Relaxed structures from a DFT study of gaseous TaHF4; name: tetrafluorohydridotantalum

They can include metastable forms and fragments. An ion may have rearranged or come apart. Learned potentials proposed many of the starting structures.

The cation of TaHF4 (4 F, 1 H and 1 Ta atoms, charge +1, doublet), relaxed in ωB97X-D3(BJ):
6
pbc="F F F"
Ta 0.056 -0.701 -0.146
H -0.478 2.199 0.266
F -0.01 1.555 -0.234
F -1.06 -0.361 1.268
F 1.844 -0.382 -0.286
F -0.351 -2.311 -0.869

The anion of TaHF4 (4 F, 1 H and 1 Ta atoms, charge -1, doublet), relaxed in ωB97X-D3(BJ):
6
pbc="F F F"
Ta -0.077 0.003 -0.014
H 1.511 0.773 -0.281
F 0.793 -1.667 -0.521
F -1.131 -0.283 -1.624
F 0.398 -0.028 1.876
F -1.495 1.203 0.565
